Relaxed crystal structures

Fe7Si3O10(OH)8 (P1), relaxed in r2SCAN+U+rVV10:
{"group": "P1", "cell": {"a": 5.426, "b": 8.959, "c": 9.025, "alpha": 63.8, "beta": 72.15, "gamma": 72.02}, "sites": [["Fe", "1a", 0, 0, 0], ["Fe", "1a", 0.0039, 0.6615, 0.3347], ["Fe", "1a", 0.4952, 0.167, 0.8328], ["Fe", "1a", 0.4963, 0.4939, 0.5009], ["Fe", "1a", 0.5022, 0.833, 0.1627], ["Fe", "1a", 0.9458, 0.3658, 0.0377], ["Fe", "1a", 0.9952, 0.3292, 0.6716], ["H", "1a", 0.0323, 0.63, 0.6565], ["H", "1a", 0.4744, 0.8656, 0.8506], ["H", "1a", 0.4577, 0.5391, 0.1828], ["H", "1a", 0.4914, 0.17, 0.5452], ["H", "1a", 0.5051, 0.1638, 0.1274], ["H", "1a", 0.9437, 0.3477, 0.3785], ["H", "1a", 0.9674, 0.0289, 0.6895], ["H", "1a", 0.9772, 0.6969, 0.0284], ["Si", "1a", 0.444, 0.5361, 0.8588], ["Si", "1a", 0.4877, 0.8532, 0.5262], ["Si", "1a", 0.9842, 0.0193, 0.3697], ["O", "1a", 0.0959, 0.9138, 0.2492], ["O", "1a", 0.0947, 0.5704, 0.5813], ["O", "1a", 0.0979, 0.236, 0.9072], ["O", "1a", 0.1319, 0.5433, 0.9382], ["O", "1a", 0.1841, 0.9599, 0.5029], ["O", "1a", 0.4034, 0.5948, 0.2625], ["O", "1a", 0.4172, 0.933, 0.919], ["O", "1a", 0.414, 0.2465, 0.6043], ["O", "1a", 0.4778, 0.7317, 0.7256], ["O", "1a", 0.5631, 0.4073, 0.7587], ["O", "1a", 0.5763, 0.0906, 0.0653], ["O", "1a", 0.596, 0.7446, 0.4103], ["O", "1a", 0.6002, 0.475, 1.0084], ["O", "1a", 0.6858, 0.9819, 0.4807], ["O", "1a", 0.886, 0.0912, 0.7627], ["O", "1a", 0.8987, 0.4211, 0.441], ["O", "1a", 0.9048, 0.7689, 0.0939], ["O", "1a", 0.9577, 0.2215, 0.2659]]}

FeSi2O5(OH) (P-1), relaxed in r2SCAN+U+rVV10:
{"group": "P-1", "cell": {"a": 5.25, "b": 5.259, "c": 9.402, "alpha": 86.32, "beta": 99.46, "gamma": 119.95}, "sites": [["Fe", "2i", 0.6661, 0.334, 0.0001], ["Si", "2i", 0.7384, 0.9965, 0.2986], ["Si", "2i", 0.0792, 0.6568, 0.2992], ["O", "2i", 0.6702, 0.0024, 0.1222], ["O", "2i", 0.0362, 0.6363, 0.1226], ["O", "2i", 0.3946, 0.3629, 0.1168], ["O", "2i", 0.4297, 0.8042, 0.3614], ["O", "2i", 0.9028, 0.3298, 0.3606], ["O", "2i", 0.9549, 0.8606, 0.3444], ["H", "2i", 0.2115, 0.1793, 0.1203]]}

FePO4 (P-1), relaxed in r2SCAN+U+rVV10:
{"group": "P-1", "cell": {"a": 5.119, "b": 5.139, "c": 6.284, "alpha": 86.02, "beta": 107.86, "gamma": 110.37}, "sites": [["Fe", "2i", 0.7588, 0.7882, 0.2954], ["P", "2i", 0.367, 0.1718, 0.2293], ["O", "2i", 0.1425, 0.0977, 0.3671], ["O", "2i", 0.4379, -0.0898, 0.2121], ["O", "2i", 0.6422, 0.405, 0.3609], ["O", "2i", 0.7729, 0.7363, 0.9995]]}

AlPO4 (P-1), relaxed in r2SCAN+U+rVV10:
{"group": "P-1", "cell": {"a": 5.303, "b": 5.279, "c": 7.039, "alpha": 85.16, "beta": 102.63, "gamma": 119.9}, "sites": [["Al", "2i", 0.7418, 0.8387, 0.2378], ["P", "2i", 0.4028, 0.1751, 0.237], ["O", "2i", 0.1223, 0.0691, 0.3192], ["O", "2i", 0.5296, -0.0289, 0.3008], ["O", "2i", 0.6311, 0.4841, 0.3168], ["O", "2i", 0.6758, 0.8252, 0.9846]]}

Fe3Si4O10(OH)2 (P1), relaxed in r2SCAN+U+rVV10:
{"group": "P1", "cell": {"a": 5.326, "b": 5.333, "c": 9.433, "alpha": 86.56, "beta": 83.65, "gamma": 60.07}, "sites": [["Fe", "1a", 0, 0, 0], ["Fe", "1a", 0.3157, 0.3437, 0.0003], ["Fe", "1a", 0.6567, 0.6838, 0.0005], ["H", "1a", 0.3697, 0.6754, 0.7771], ["H", "1a", 0.6195, 0.3376, 0.2128], ["Si", "1a", 0.0486, 0.3457, 0.7038], ["Si", "1a", 0.2678, 0.0052, 0.3013], ["Si", "1a", 0.7139, 0.011, 0.7043], ["Si", "1a", 0.9341, 0.6715, 0.3018], ["O", "1a", 0.0195, 0.3449, 0.8771], ["O", "1a", 0.0827, 0.8454, 0.3584], ["O", "1a", 0.0978, 0.3376, 0.359], ["O", "1a", 0.3006, 0.008, 0.1287], ["O", "1a", 0.3421, 0.6821, 0.8798], ["O", "1a", 0.3925, 0.1846, 0.6462], ["O", "1a", 0.5898, 0.8298, 0.359], ["O", "1a", 0.6387, 0.3393, 0.11], ["O", "1a", 0.6799, 0.0048, 0.8774], ["O", "1a", 0.8865, 0.6791, 0.6463], ["O", "1a", 0.8957, 0.1747, 0.6493], ["O", "1a", 0.9666, 0.6734, 0.129]]}

Fe2Si4O11 (P-1), relaxed in r2SCAN+U+rVV10:
{"group": "P-1", "cell": {"a": 5.252, "b": 5.257, "c": 9.637, "alpha": 87.15, "beta": 99.48, "gamma": 117.81}, "sites": [["Fe", "2i", 0.694, 0.3065, 0], ["Si", "2i", 0.7141, 0.9848, 0.3033], ["Si", "2i", 0.0691, 0.6311, 0.3045], ["O", "2i", 0.6157, 0.0057, 0.1355], ["O", "2i", 0.0428, 0.5776, 0.1362], ["O", "1e", 0.5, 0.5, 0], ["O", "2i", 0.4151, 0.7984, 0.369], ["O", "2i", 0.9004, 0.3128, 0.3692], ["O", "2i", 0.9157, 0.825, 0.3315]]}

FeAsO3(SO4) (P-3), relaxed in r2SCAN+U+rVV10:
{"group": "P-3", "cell": {"a": 4.774, "c": 11.291}, "sites": [["As", "2d", "1/3", "2/3", -0.0002], ["Fe", "2c", 0, 0, 0.2123], ["S", "2d", "2/3", "1/3", 0.3523], ["O", "2d", "2/3", "1/3", 0.4773], ["O", "6g", 0.3595, -0.0015, 0.0889], ["O", "6g", 0.3655, 0.3106, 0.3003]]}

Fe4Ge(BO3)4(SO4)2 (P-3), relaxed in r2SCAN+U+rVV10:
{"group": "P-3", "cell": {"a": 4.634, "c": 16.474}, "sites": [["Ge", "1a", 0, 0, 0], ["B", "2d", "2/3", "1/3", 0.0655], ["O", "6g", 0.3586, 0.314, 0.0664], ["Fe", "2d", "1/3", "2/3", 0.1531], ["B", "2c", 0, 0, 0.2161], ["O", "6g", 0.2992, 0.0051, 0.2138], ["Fe", "2d", "2/3", "1/3", 0.2969], ["O", "6g", 0.033, 0.6623, 0.3595], ["S", "2d", "1/3", "2/3", 0.3957], ["O", "2d", "1/3", "2/3", 0.4813]]}

Fe9Si13O29(OH)9N (P1), relaxed in r2SCAN+U+rVV10:
{"group": "P1", "cell": {"a": 9.263, "b": 9.231, "c": 11.781, "alpha": 96.46, "beta": 89.97, "gamma": 59.96}, "sites": [["Fe", "1a", 0, 0, 0], ["Fe", "1a", 0.3323, 0.3353, 0.0011], ["Fe", "1a", 0.6654, 0.6686, 0.0005], ["Fe", "1a", 0.3243, 0.0118, 0.0022], ["Fe", "1a", 0.6578, 0.3428, 0.0013], ["Fe", "1a", 0.991, 0.6761, 0], ["Fe", "1a", 0.664, 0.011, 0.0014], ["Fe", "1a", 0.9989, 0.3431, 0.004], ["Fe", "1a", 0.3327, 0.6756, -0.0005], ["H", "1a", 0.4587, 0.0837, 0.8223], ["H", "1a", 0.7935, 0.4141, 0.8235], ["H", "1a", 0.1263, 0.7468, 0.8209], ["H", "1a", 0.5331, 0.9325, 0.1716], ["H", "1a", 0.8713, 0.2571, 0.1719], ["H", "1a", 0.2023, 0.5943, 0.1705], ["Si", "1a", 0.1314, 0.0709, 0.7641], ["Si", "1a", 0.4658, 0.4043, 0.7621], ["Si", "1a", 0.7973, 0.7387, 0.7632], ["Si", "1a", 0.1946, 0.9398, 0.241], ["Si", "1a", 0.5316, 0.2746, 0.2439], ["Si", "1a", 0.8595, 0.6109, 0.2424], ["Si", "1a", 0.4638, 0.739, 0.7632], ["Si", "1a", 0.7975, 0.071, 0.7637], ["Si", "1a", 0.1292, 0.4057, 0.7644], ["Si", "1a", 0.8644, 0.9402, 0.241], ["Si", "1a", 0.1925, 0.2757, 0.2462], ["Si", "1a", 0.5288, 0.6107, 0.2418], ["O", "1a", 0.1216, 0.0977, 0.9028], ["O", "1a", 0.4565, 0.4302, 0.9017], ["O", "1a", 0.7862, 0.7655, 0.9021], ["N", "1a", 0.3672, 0.2667, 0.3047], ["O", "1a", 0.6922, 0.6142, 0.2888], ["O", "1a", 0.0335, 0.9314, 0.2871], ["O", "1a", 0.1698, 0.1237, 0.2869], ["O", "1a", 0.519, 0.4561, 0.2894], ["O", "1a", 0.844, 0.7922, 0.2897], ["O", "1a", 0.2094, 0.9138, 0.1023], ["O", "1a", 0.5395, 0.2503, 0.1057], ["O", "1a", 0.8736, 0.5847, 0.1038], ["O", "1a", 0.4478, 0.1043, 0.9047], ["O", "1a", 0.7829, 0.4353, 0.9059], ["O", "1a", 0.1159, 0.7679, 0.9033], ["O", "1a", 0.3021, 0.8967, 0.7163], ["O", "1a", 0.6371, 0.2288, 0.7176], ["O", "1a", 0.9679, 0.563, 0.7178], ["O", "1a", 0.7045, 0.1241, 0.2875], ["O", "1a", 0.0239, 0.457, 0.2877], ["O", "1a", 0.3615, 0.789, 0.2881], ["O", "1a", 0.5433, 0.9128, 0.0891], ["O", "1a", 0.8772, 0.2443, 0.0894], ["O", "1a", 0.2102, 0.5791, 0.088], ["O", "1a", 0.4481, 0.7657, 0.9021], ["O", "1a", 0.7824, 0.0959, 0.9027], ["O", "1a", 0.1129, 0.4293, 0.9032], ["O", "1a", 0.8023, 0.8957, 0.7157], ["O", "1a", 0.1337, 0.2295, 0.7158], ["O", "1a", 0.4678, 0.564, 0.7166], ["O", "1a", 0.6347, 0.7307, 0.7184], ["O", "1a", 0.969, 0.0625, 0.7195], ["O", "1a", 0.3012, 0.3961, 0.7233], ["O", "1a", 0.8755, 0.9142, 0.1026], ["O", "1a", 0.2111, 0.2503, 0.1072], ["O", "1a", 0.542, 0.5823, 0.1034], ["Si", "1a", 0.3823, 0.2432, 0.4502], ["O", "1a", 0.4911, 0.0494, 0.4773], ["O", "1a", 0.4696, 0.3474, 0.506], ["O", "1a", 0.1922, 0.3129, 0.4991], ["H", "1a", 0.6104, -0.0097, 0.4636], ["H", "1a", 0.4528, 0.4456, 0.4739], ["H", "1a", 0.1721, 0.2412, 0.542]]}

Fe9Si12B3O40NH8 (P1), relaxed in r2SCAN+U+rVV10:
{"group": "P1", "cell": {"a": 9.263, "b": 9.253, "c": 13.713, "alpha": 85.14, "beta": 86.7, "gamma": 59.91}, "sites": [["Fe", "1a", 0, 0, 0], ["Fe", "1a", 0.3326, 0.3333, 0.0027], ["Fe", "1a", 0.6666, 0.6664, -0.0003], ["Fe", "1a", 0.324, 0.0095, 0.0012], ["Fe", "1a", 0.6581, 0.3406, 0.0032], ["Fe", "1a", 0.9917, 0.6758, 0.0002], ["Fe", "1a", 0.6635, 0.0089, 0.0026], ["Fe", "1a", 1.0014, 0.34, 0.0017], ["Fe", "1a", 0.332, 0.6756, 0.0002], ["H", "1a", 0.4445, 0.1327, 0.8491], ["H", "1a", 0.7831, 0.4611, 0.8491], ["H", "1a", 0.1132, 0.7994, 0.8471], ["H", "1a", 0.5476, 0.8764, 0.1466], ["H", "1a", 0.8841, 0.2079, 0.147], ["H", "1a", 0.2151, 0.5453, 0.1465], ["Si", "1a", 0.1148, 0.1386, 0.7963], ["Si", "1a", 0.4472, 0.4721, 0.7988], ["Si", "1a", 0.7808, 0.8052, 0.7977], ["Si", "1a", 0.2124, 0.8696, 0.2063], ["Si", "1a", 0.5502, 0.2045, 0.2107], ["Si", "1a", 0.8774, 0.54, 0.2059], ["Si", "1a", 0.4474, 0.8047, 0.7976], ["Si", "1a", 0.7804, 0.1372, 0.7994], ["Si", "1a", 0.1135, 0.4721, 0.7984], ["Si", "1a", 0.8819, 0.8696, 0.2062], ["Si", "1a", 0.2088, 0.204, 0.2105], ["Si", "1a", 0.5469, 0.5404, 0.206], ["O", "1a", 0.1151, 0.1238, 0.9158], ["O", "1a", 0.4487, 0.4564, 0.9172], ["O", "1a", 0.7795, 0.7922, 0.9164], ["N", "1a", 0.3765, 0.2008, 0.2632], ["O", "1a", 0.7063, 0.5452, 0.2454], ["O", "1a", 0.0485, 0.8602, 0.2459], ["O", "1a", 0.2049, 0.0332, 0.2464], ["O", "1a", 0.5558, 0.366, 0.2452], ["O", "1a", 0.8808, 0.6991, 0.2457], ["O", "1a", 0.2165, 0.8842, 0.0877], ["O", "1a", 0.5459, 0.2172, 0.0921], ["O", "1a", 0.8833, 0.5518, 0.0873], ["O", "1a", 0.4408, 0.1305, 0.9195], ["O", "1a", 0.777, 0.4591, 0.9195], ["O", "1a", 0.1086, 0.7957, 0.9175], ["O", "1a", 0.2817, 0.9744, 0.7581], ["O", "1a", 0.6127, 0.3067, 0.7577], ["O", "1a", 0.9489, 0.6433, 0.7582], ["O", "1a", 0.7186, 0.0329, 0.2463], ["O", "1a", 0.0359, 0.3655, 0.246], ["O", "1a", 0.3775, 0.6996, 0.246], ["O", "1a", 0.5497, 0.8848, 0.076], ["O", "1a", 0.8847, 0.2179, 0.0765], ["O", "1a", 0.2171, 0.553, 0.076], ["O", "1a", 0.4422, 0.7908, 0.9163], ["O", "1a", 0.7725, 0.1246, 0.9178], ["O", "1a", 0.1084, 0.4582, 0.9173], ["O", "1a", 0.7814, 0.9765, 0.758], ["O", "1a", 0.1148, 0.3105, 0.7595], ["O", "1a", 0.4513, 0.6408, 0.7582], ["O", "1a", 0.6149, 0.8102, 0.7591], ["O", "1a", 0.946, 0.1445, 0.7614], ["O", "1a", 0.2812, 0.4778, 0.7602], ["O", "1a", 0.8834, 0.8844, 0.0876], ["O", "1a", 0.2203, 0.217, 0.092], ["O", "1a", 0.5492, 0.5528, 0.0874], ["B", "1a", 0.372, 0.195, 0.3686], ["O", "1a", 0.495, 0.1991, 0.4173], ["O", "1a", 0.2442, 0.1873, 0.4207], ["B", "1a", 0.4837, 0.2114, 0.5173], ["B", "1a", 0.2378, 0.1889, 0.5217], ["O", "1a", 0.3559, 0.2028, 0.5699], ["O", "1a", 0.5985, 0.2333, 0.5595], ["O", "1a", 0.1154, 0.1774, 0.5743], ["H", "1a", 0.5806, 0.249, 0.6288], ["H", "1a", 0.0379, 0.1696, 0.5343]]}

Fe9Si12B3O40NH8 (Cm), relaxed in r2SCAN+U+rVV10:
{"group": "Cm", "cell": {"a": 16.002, "b": 9.269, "c": 13.929, "beta": 90.4}, "sites": [["N", "2a", 0, 0, 0], ["H", "2a", 0.0556, 0, 0.5943], ["H", "2a", 0.1689, 0, 0.8862], ["H", "2a", 0.3906, 0, 0.5944], ["H", "2a", 0.5029, 0, 0.8869], ["H", "2a", 0.722, 0, 0.592], ["H", "2a", 0.8342, 0, 0.8854], ["H", "4b", 0.4788, 0.2519, 0.365], ["Fe", "2a", 0.2807, 0, 0.7419], ["Fe", "2a", 0.6141, 0, 0.743], ["Fe", "2a", 0.9473, 0, 0.7451], ["Fe", "4b", 0.1093, 0.1693, 0.7448], ["Fe", "4b", 0.2761, 0.3298, 0.7425], ["Fe", "4b", 0.4436, 0.1711, 0.7456], ["Si", "4b", 0.0013, 0.1706, 0.949], ["Si", "4b", 0.0552, 0.3329, 0.5449], ["Si", "4b", 0.1689, 0.3348, 0.9446], ["Si", "4b", 0.2213, 0.1668, 0.5435], ["Si", "4b", 0.3336, 0.1651, 0.9443], ["Si", "4b", 0.3877, 0.3331, 0.5448], ["B", "2a", 0.9979, 0, 0.1038], ["B", "4b", 0.4898, 0.3705, 0.2513], ["O", "2a", 0.0529, 0, 0.6633], ["O", "2a", 0.168, 0, 0.817], ["O", "2a", 0.2204, 0, 0.5059], ["O", "2a", 0.3285, 0, 0.9824], ["O", "2a", 0.3883, 0, 0.6634], ["O", "2a", 0.5014, 0, 0.8177], ["O", "2a", 0.5533, 0, 0.5082], ["O", "2a", 0.6714, 0, 0.9829], ["O", "2a", 0.7201, 0, 0.6611], ["O", "2a", 0.8336, 0, 0.8162], ["O", "2a", 0.887, 0, 0.5078], ["O", "2a", 0.9872, 0, 0.3006], ["O", "4b", 0.0007, 0.1629, 0.8324], ["O", "4b", 0.0557, 0.3288, 0.6611], ["O", "4b", 0.0854, 0.2561, 0.9834], ["O", "4b", 0.1378, 0.2505, 0.5045], ["O", "4b", 0.1675, 0.3334, 0.828], ["O", "4b", 0.2221, 0.1693, 0.6598], ["O", "4b", 0.2523, 0.2521, 0.9832], ["O", "4b", 0.3048, 0.2495, 0.5049], ["O", "4b", 0.3332, 0.1668, 0.8277], ["O", "4b", 0.39, 0.3295, 0.6608], ["O", "4b", 0.419, 0.2393, 0.9826], ["O", "4b", 0.4714, 0.2506, 0.5041], ["O", "4b", 0.485, 0.2425, 0.2964], ["O", "4b", 0.4966, 0.3715, 0.1525]]}
